Relaxed structures from a DFT study of Ir on Si's site in SiGe (F-43m); an ordered alloy

They can include metastable forms, forms that only their symmetry keeps from distorting, and reference structures, such as a clean host or a free molecule. Many lattices were held, and may come from another functional. Learned potentials proposed many of the starting structures, and made any amorphous part.

A supercell with the defect (108 Ge, 1 Ir and 107 Si atoms, charge +1), relaxed in r2SCAN:
216
Lattice="-0.0001 0 -16.6403 16.6402 0 0.0001 0 -16.6402 0" pbc="T T T"
Ge 2.775 -13.855 -16.639
Ge 13.867 -13.867 -16.636
Ge -0.001 -5.558 -16.637
Ge 5.542 -5.542 -16.637
Ge 13.855 -2.775 -16.638
Ge 0.003 -0.003 -16.636
Ge 5.558 0.001 -16.637
Si 12.479 -15.255 -15.256
Si 9.707 -12.478 -15.253
Si 15.255 -12.479 -15.256
Si 1.386 -9.706 -15.253
Si 6.933 -9.704 -15.254
Si 12.478 -9.707 -15.253
Si 4.158 -6.933 -15.256
Si 9.704 -6.934 -15.254
Si 1.365 -4.157 -15.256
Si 6.933 -4.158 -15.256
Si 4.157 -1.365 -15.256
Si 9.706 -1.387 -15.253
Si 1.41 -15.25 -15.249
Si 6.939 -15.249 -15.249
Si 4.164 -12.474 -15.249
Si 15.249 -6.939 -15.249
Si 12.474 -4.164 -15.249
Si 15.25 -1.41 -15.249
Ge 13.867 -16.634 -13.866
Ge 5.548 -13.866 -13.866
Ge 11.094 -13.866 -13.866
Ge 16.634 -13.868 -13.867
Ge 2.774 -11.091 -13.866
Ge 8.321 -11.092 -13.867
Ge 13.866 -11.094 -13.866
Ge 0.001 -8.322 -13.865
Ge 5.547 -8.319 -13.866
Ge 11.092 -8.321 -13.867
Ge 2.777 -5.542 -13.872
Ge 8.319 -5.547 -13.867
Ge 13.866 -5.548 -13.865
Ge -0.001 -2.776 -13.856
Ge 5.542 -2.777 -13.872
Ge 11.091 -2.774 -13.866
Ge 2.776 0.001 -13.856
Ge 8.322 -0.001 -13.865
Si 9.706 -15.254 -12.48
Si 15.255 -15.255 -12.477
Si 4.165 -15.249 -12.475
Si 1.392 -12.481 -12.482
Si 6.934 -12.478 -12.48
Si 12.48 -12.48 -12.48
Si 4.16 -9.705 -12.48
Si 9.706 -9.706 -12.48
Si 15.253 -9.706 -12.48
Si 1.384 -6.929 -12.485
Si 6.933 -6.933 -12.481
Si 12.478 -6.934 -12.48
Si 4.158 -4.158 -12.481
Si 9.704 -4.16 -12.48
Si 15.249 -4.165 -12.474
Si 1.386 -1.386 -12.476
Si 6.929 -1.384 -12.485
Si 12.481 -1.393 -12.482
Ge 11.095 -16.638 -11.094
Ge 2.774 -13.866 -11.091
Ge 8.32 -13.866 -11.093
Ge 13.866 -13.866 -11.092
Ge 5.547 -11.092 -11.093
Ge 11.093 -11.093 -11.093
Ge 16.638 -11.095 -11.094
Ge 2.773 -8.317 -11.097
Ge 8.32 -8.32 -11.093
Ge 13.866 -8.321 -11.093
Ge 0.001 -5.549 -11.092
Ge 5.547 -5.547 -11.095
Ge 11.092 -5.547 -11.093
Ge 2.774 -2.774 -11.091
Ge 8.317 -2.773 -11.097
Ge 13.866 -2.774 -11.09
Ge 0.001 -0.001 -11.09
Ge 5.548 -0.001 -11.092
Si 1.386 -15.252 -9.707
Si 6.933 -15.254 -9.707
Si 12.48 -15.253 -9.707
Si 4.16 -12.478 -9.706
Si 9.707 -12.48 -9.707
Si 15.253 -12.48 -9.707
Si 1.39 -9.705 -9.709
Si 6.934 -9.706 -9.707
Si 12.48 -9.707 -9.707
Si 4.16 -6.934 -9.709
Si 9.706 -6.934 -9.707
Si 15.253 -6.934 -9.707
Si 1.387 -4.161 -9.707
Si 6.933 -4.16 -9.709
Si 12.478 -4.16 -9.706
Si 4.16 -1.386 -9.707
Si 9.705 -1.39 -9.708
Si 15.252 -1.386 -9.706
Ge 8.319 -16.638 -8.318
Ge 0 -13.866 -8.32
Ge 5.548 -13.866 -8.32
Ge 11.093 -13.866 -8.32
Ge 2.773 -11.095 -8.318
Ge 8.321 -11.093 -8.32
Ge 13.866 -11.093 -8.32
Ge 5.547 -8.321 -8.322
Ge 11.093 -8.321 -8.32
Ge 16.638 -8.32 -8.318
Ge 2.774 -5.548 -8.323
Ge 8.32 -5.547 -8.322
Ge 13.866 -5.548 -8.32
Ge 0 -2.774 -8.323
Ge 5.548 -2.774 -8.323
Ge 11.095 -2.773 -8.318
Ge 2.774 0 -8.323
Ge 13.867 0 -8.32
Si 4.158 -15.255 -6.935
Si 9.707 -15.253 -6.934
Si 15.25 -15.25 -6.937
Si 1.384 -12.481 -6.932
Si 6.934 -12.48 -6.934
Si 12.479 -12.479 -6.934
Si 4.16 -9.707 -6.935
Si 9.707 -9.707 -6.934
Si 15.253 -9.707 -6.934
Si 1.392 -6.932 -6.933
Si 6.934 -6.934 -6.935
Si 12.48 -6.934 -6.934
Si 4.164 -4.164 -6.939
Si 9.707 -4.16 -6.935
Si 15.255 -4.158 -6.935
Si 1.386 -1.386 -6.938
Si 6.931 -1.392 -6.932
Si 12.481 -1.384 -6.933
Ge 2.775 -2.775 -5.558
Ge -0.001 0.001 -5.555
Ge 5.547 -16.634 -5.546
Ge 2.778 -13.867 -5.546
Ge 8.321 -13.866 -5.548
Ge 13.866 -13.866 -5.547
Ge 0 -11.093 -5.547
Ge 5.548 -11.094 -5.548
Ge 11.093 -11.093 -5.547
Ge 2.774 -8.323 -5.547
Ge 8.321 -8.321 -5.548
Ge 13.866 -8.322 -5.548
Ge 5.548 -5.548 -5.547
Ge 11.094 -5.548 -5.548
Ge 16.634 -5.548 -5.547
Ge 8.323 -2.774 -5.547
Ge 13.867 -2.778 -5.546
Ge 11.093 0 -5.547
Si 1.37 -15.252 -4.161
Si 6.936 -15.255 -4.159
Si 12.477 -15.25 -4.164
Si 4.158 -12.479 -4.159
Si 9.707 -12.48 -4.16
Si 15.25 -12.476 -4.164
Si 1.386 -9.707 -4.162
Si 6.934 -9.706 -4.16
Si 12.479 -9.707 -4.16
Si 4.165 -6.939 -4.164
Si 9.706 -6.934 -4.16
Si 15.255 -6.936 -4.159
Si 1.409 -4.165 -4.164
Si 6.939 -4.165 -4.164
Si 12.479 -4.158 -4.159
Si 4.164 -1.41 -4.163
Si 9.707 -1.386 -4.162
Si 15.252 -1.37 -4.161
Ge -0.001 -13.859 -2.774
Ge 5.547 -13.867 -2.779
Ge 11.093 -13.867 -2.773
Ge 2.774 -11.091 -2.773
Ge 8.32 -11.095 -2.776
Ge 13.867 -11.093 -2.773
Ge 0.001 -8.324 -2.773
Ge 5.548 -8.322 -2.772
Ge 11.095 -8.32 -2.776
Ge 2.776 -5.558 -2.775
Ge 8.322 -5.548 -2.772
Ge 13.867 -5.547 -2.779
Ge 0.002 -2.778 -2.771
Ge 5.558 -2.777 -2.775
Ge 11.091 -2.774 -2.773
Ge 2.778 -0.002 -2.771
Ge 8.324 -0.001 -2.773
Ge 13.859 0.001 -2.774
Si 9.707 -15.252 -1.387
Si 15.253 -15.252 -1.404
Si 4.165 -15.25 -1.363
Si 1.386 -12.475 -1.388
Si 6.932 -12.481 -1.381
Si 12.481 -12.481 -1.389
Si 4.16 -9.706 -1.387
Si 9.705 -9.705 -1.383
Si 15.252 -9.707 -1.387
Si 1.386 -6.938 -1.387
Si 6.929 -6.929 -1.389
Si 12.481 -6.932 -1.381
Si 4.157 -4.157 -1.407
Si 9.706 -4.161 -1.387
Si 15.25 -4.165 -1.363
Ir 1.373 -1.373 -1.401
Si 6.938 -1.386 -1.387
Si 12.475 -1.386 -1.387
Ge 8.323 -13.866 0.001
Ge 0 -11.091 0.001
Ge 5.548 -11.091 0.001
Ge 11.095 -11.095 0
Ge 2.774 -8.323 0.001
Ge 8.317 -8.317 0
Ge 13.866 -8.323 0.001
Ge 11.091 -5.548 0.001
Ge 2.753 -2.753 -0.019
Ge 8.323 -2.774 0.001
Ge 11.091 0 0.001

A supercell with the defect (108 Ge, 1 Ir and 107 Si atoms, charge -1), relaxed in r2SCAN:
216
Lattice="-0.0001 0 -16.6403 16.6402 0 0.0001 0 -16.6402 0" pbc="T T T"
Ge 2.776 -8.317 -16.638
Ge 8.336 -8.337 -16.638
Ge 5.588 -5.588 -16.633
Ge 0.016 -5.526 -16.638
Ge 8.317 -2.776 -16.638
Ge 5.527 -0.015 -16.638
Ge 2.893 -2.889 -16.518
Si 1.383 -15.302 -15.311
Si 6.922 -15.263 -15.26
Si 12.484 -15.254 -15.261
Si 4.157 -12.484 -15.256
Si 9.707 -12.482 -15.257
Si 15.254 -12.485 -15.261
Si 1.386 -9.706 -15.256
Si 6.936 -9.713 -15.254
Si 12.482 -9.707 -15.257
Si 9.713 -6.936 -15.254
Si 15.263 -6.922 -15.261
Si 12.483 -4.157 -15.256
Si 9.706 -1.386 -15.255
Si 15.301 -1.383 -15.311
Si 4.168 -6.94 -15.245
Si 1.423 -4.205 -15.208
Si 6.94 -4.168 -15.245
Si 4.207 -1.421 -15.206
Ge 0.008 -13.895 -13.898
Ge 5.545 -13.871 -13.869
Ge 11.096 -13.87 -13.87
Ge 2.773 -11.097 -13.869
Ge 8.321 -11.098 -13.867
Ge 13.87 -11.095 -13.87
Ge 0.003 -8.317 -13.867
Ge 5.549 -8.328 -13.864
Ge 11.098 -8.321 -13.867
Ge 8.328 -5.55 -13.864
Ge 13.871 -5.545 -13.869
Ge 0.015 -2.776 -13.886
Ge 11.097 -2.773 -13.869
Ge 2.777 -0.015 -13.886
Ge 8.317 -0.004 -13.867
Ge 13.895 -0.008 -13.898
Ge 2.78 -5.589 -13.824
Ge 5.59 -2.781 -13.824
Si 4.153 -15.262 -12.491
Si 9.706 -15.255 -12.485
Si 15.257 -15.257 -12.493
Si 1.386 -12.494 -12.496
Si 6.932 -12.485 -12.481
Si 12.481 -12.481 -12.486
Si 4.16 -9.713 -12.478
Si 9.708 -9.708 -12.482
Si 15.255 -9.706 -12.486
Si 1.392 -6.962 -12.453
Si 6.935 -6.935 -12.479
Si 12.485 -6.933 -12.481
Si 4.168 -4.168 -12.473
Si 9.713 -4.16 -12.478
Si 15.263 -4.153 -12.491
Si 1.388 -1.388 -12.488
Si 6.962 -1.392 -12.452
Si 12.494 -1.386 -12.496
Ge 2.775 -13.87 -11.098
Ge 8.32 -13.871 -11.094
Ge 13.869 -13.869 -11.101
Ge 0.002 -11.097 -11.101
Ge 5.547 -11.098 -11.092
Ge 11.096 -11.096 -11.096
Ge 2.776 -8.337 -11.077
Ge 8.322 -8.322 -11.091
Ge 13.871 -8.32 -11.094
Ge 0.003 -5.547 -11.097
Ge 5.55 -5.55 -11.085
Ge 11.098 -5.547 -11.092
Ge 2.776 -2.776 -11.096
Ge 8.337 -2.776 -11.076
Ge 13.871 -2.775 -11.098
Ge 0.002 -0.002 -11.099
Ge 5.547 -0.003 -11.097
Ge 11.097 -0.002 -11.101
Si 1.385 -15.253 -9.71
Si 6.929 -15.255 -9.708
Si 12.478 -15.252 -9.715
Si 4.156 -12.481 -9.707
Si 9.704 -12.48 -9.709
Si 15.252 -12.477 -9.715
Si 1.387 -9.713 -9.701
Si 6.932 -9.708 -9.706
Si 12.48 -9.704 -9.709
Si 4.159 -6.936 -9.701
Si 9.708 -6.932 -9.706
Si 15.255 -6.929 -9.708
Si 1.386 -4.158 -9.707
Si 6.936 -4.16 -9.701
Si 12.482 -4.157 -9.707
Si 4.158 -1.386 -9.707
Si 9.713 -1.387 -9.701
Si 15.253 -1.385 -9.71
Ge 13.862 -16.638 -8.326
Ge 5.543 -13.87 -8.318
Ge 11.09 -13.867 -8.323
Ge 16.638 -13.862 -8.327
Ge 2.77 -11.093 -8.32
Ge 8.318 -11.096 -8.318
Ge 13.867 -11.09 -8.323
Ge 0.002 -8.313 -8.317
Ge 5.547 -8.321 -8.316
Ge 11.095 -8.318 -8.318
Ge 2.773 -5.545 -8.316
Ge 8.321 -5.547 -8.316
Ge 13.87 -5.544 -8.318
Ge 0.001 -2.769 -8.32
Ge 5.544 -2.773 -8.316
Ge 11.093 -2.77 -8.321
Ge 2.769 -0.001 -8.32
Ge 8.313 -0.002 -8.317
Si 4.152 -15.253 -6.929
Si 9.699 -15.252 -6.936
Si 15.245 -15.244 -6.949
Si 1.383 -12.472 -6.942
Si 6.928 -12.481 -6.933
Si 12.476 -12.476 -6.937
Si 4.157 -9.706 -6.932
Si 9.704 -9.704 -6.934
Si 15.252 -9.699 -6.936
Si 1.385 -6.918 -6.919
Si 6.932 -6.932 -6.928
Si 12.481 -6.928 -6.933
Si 4.157 -4.157 -6.93
Si 9.706 -4.157 -6.932
Si 15.253 -4.152 -6.93
Si 1.381 -1.381 -6.929
Si 6.918 -1.386 -6.919
Si 12.471 -1.382 -6.942
Ge 11.087 -16.638 -5.551
Ge 16.624 -16.624 -5.559
Ge 2.765 -13.854 -5.559
Ge 13.862 -13.862 -5.551
Ge 16.638 -11.088 -5.551
Ge 13.852 -2.766 -5.561
Ge 8.313 -13.869 -5.545
Ge 5.543 -11.096 -5.543
Ge 11.09 -11.09 -5.547
Ge 2.774 -8.315 -5.543
Ge 8.32 -8.32 -5.543
Ge 13.868 -8.313 -5.545
Ge 0.007 -5.515 -5.519
Ge 5.545 -5.545 -5.542
Ge 11.096 -5.543 -5.543
Ge 2.772 -2.772 -5.543
Ge 8.316 -2.775 -5.543
Ge 5.516 -0.007 -5.519
Si 6.921 -15.257 -4.157
Si 1.367 -15.23 -4.185
Si 12.466 -15.245 -4.169
Si 4.152 -12.484 -4.16
Si 9.699 -12.478 -4.161
Si 15.245 -12.466 -4.168
Si 1.385 -9.704 -4.16
Si 6.928 -9.706 -4.159
Si 12.478 -9.699 -4.161
Si 4.153 -6.922 -4.15
Si 9.706 -6.929 -4.159
Si 15.257 -6.921 -4.157
Si 6.922 -4.153 -4.15
Si 12.484 -4.152 -4.16
Si 9.704 -1.385 -4.161
Si 15.227 -1.366 -4.188
Si 1.381 -4.101 -4.113
Si 4.102 -1.382 -4.113
Ge 13.855 -16.624 -2.79
Ge 5.515 -13.895 -2.766
Ge 11.087 -13.862 -2.776
Ge 16.624 -13.855 -2.79
Ge 2.769 -11.094 -2.772
Ge 8.313 -11.097 -2.772
Ge 13.863 -11.088 -2.776
Ge 0.002 -8.315 -2.771
Ge 5.547 -8.317 -2.77
Ge 11.097 -8.313 -2.771
Ge 2.776 -5.526 -2.757
Ge 8.317 -5.547 -2.77
Ge 13.895 -5.515 -2.766
Ge 5.527 -2.776 -2.758
Ge 11.094 -2.769 -2.772
Ge 8.315 -0.002 -2.771
Ge 0.03 -2.599 -2.744
Ge 2.601 -0.034 -2.741
Si 4.101 -15.302 -1.391
Si 9.704 -15.253 -1.389
Si 15.231 -15.231 -1.405
Si 1.381 -12.485 -1.392
Si 6.918 -12.494 -1.388
Si 12.473 -12.473 -1.39
Si 4.158 -9.706 -1.387
Si 9.713 -9.713 -1.386
Si 15.253 -9.704 -1.389
Si 6.961 -6.961 -1.381
Si 1.388 -6.926 -1.385
Si 12.494 -6.918 -1.388
Si 9.706 -4.158 -1.387
Si 15.302 -4.101 -1.392
Si 6.926 -1.388 -1.385
Si 12.485 -1.381 -1.392
Si 4.204 -4.203 -1.35
Ir 1.516 -1.519 -1.26
Ge 0.035 -0.036 -0.171
Ge 2.772 -13.871 -0.001
Ge 8.316 -13.87 0.002
Ge 13.856 -13.856 -0.008
Ge 0.001 -11.094 -0.004
Ge 5.544 -11.097 0
Ge 11.094 -11.094 -0.004
Ge 13.871 -8.316 0.001
Ge 11.097 -5.545 0
Ge 13.871 -2.772 -0.001
Ge 11.094 -0.001 -0.004
